Relaxed surfaces of SLa5Pd4 (Immm)

Miller indices refer to the conventional cell with roughly a = 4.5 Å, b = 29.0 Å, c = 3.9 Å. A slab's termination, or an adsorbate's site, needn't be the most stable one. Unless it was free, the lattice is the bulk crystal's, which may come from another functional.

A (010) slab (5 La, 4 Pd and 1 S atoms), relaxed in PBEsol with the first 2 atoms held:
10
Lattice="3.9301 0 0 0 4.3237 0 0 0 27.365" pbc="T T F"
Pd 1.965 0 13.276
La 0 2.162 13.796
S 0 0 7.758
La 1.965 2.162 8.01
La 0 0 10.694
Pd 1.965 2.162 11.268
La 1.965 0 16.427
Pd 0 2.162 16.992
Pd 0 0 18.908
La 1.965 2.162 19.511

A (010) slab (5 La, 4 Pd and 1 S atoms), relaxed in PBEsol:
10
Lattice="3.9301 0 0 0 4.3237 0 0 0 27.592" pbc="T T F"
La 1.965 0 7.832
Pd 0 2.162 8.394
Pd 0 0 10.271
La 1.965 2.162 10.939
La 0 0 13.796
S 1.965 2.162 13.796
La 1.965 2.162 16.653
Pd 0 0 17.321
Pd 0 2.162 19.198
La 1.965 0 19.76

A (121) slab (20 La, 16 Pd and 4 S atoms), relaxed in PBEsol:
40
Lattice="5.843 0 0 -0.278 14.873 0 0 0 25.5605" pbc="T T F"
Pd 0 10.905 8.096
La 2.948 11.438 8.115
Pd 4.498 5.049 8.338
La 1.589 5.527 8.253
S 3.094 14.268 8.398
La 4.55 8.082 8.713
La 0.171 14.221 8.683
Pd 1.631 8.572 8.853
La 3.354 2.181 9.12
Pd 0.405 2.844 9.191
Pd 3.232 10.256 10.669
Pd 1.962 4.514 10.948
La 0.304 10.889 10.863
La 4.875 5.016 11.119
S 0.322 13.721 11.378
La 3.239 13.725 11.364
La 1.919 7.542 11.581
Pd 4.835 8.072 11.647
La 0.597 1.655 11.905
Pd 3.508 2.337 12.013
Pd 0.525 9.693 13.547
La 3.436 10.375 13.655
Pd 5.042 3.958 13.914
La 2.115 4.488 13.98
La 0.517 13.178 14.197
S 3.433 13.181 14.182
La 5.002 7.013 14.442
Pd 2.072 7.516 14.612
La 3.729 1.14 14.697
Pd 0.801 1.773 14.891
Pd 3.628 9.186 16.369
La 0.68 9.849 16.441
Pd 2.403 3.457 16.708
La 5.326 3.948 16.848
La 3.584 12.682 16.878
Pd 5.378 6.981 17.222
S 0.662 12.635 17.163
La 2.445 6.503 17.307
La 1.085 0.592 17.446
Pd 4.033 1.125 17.464
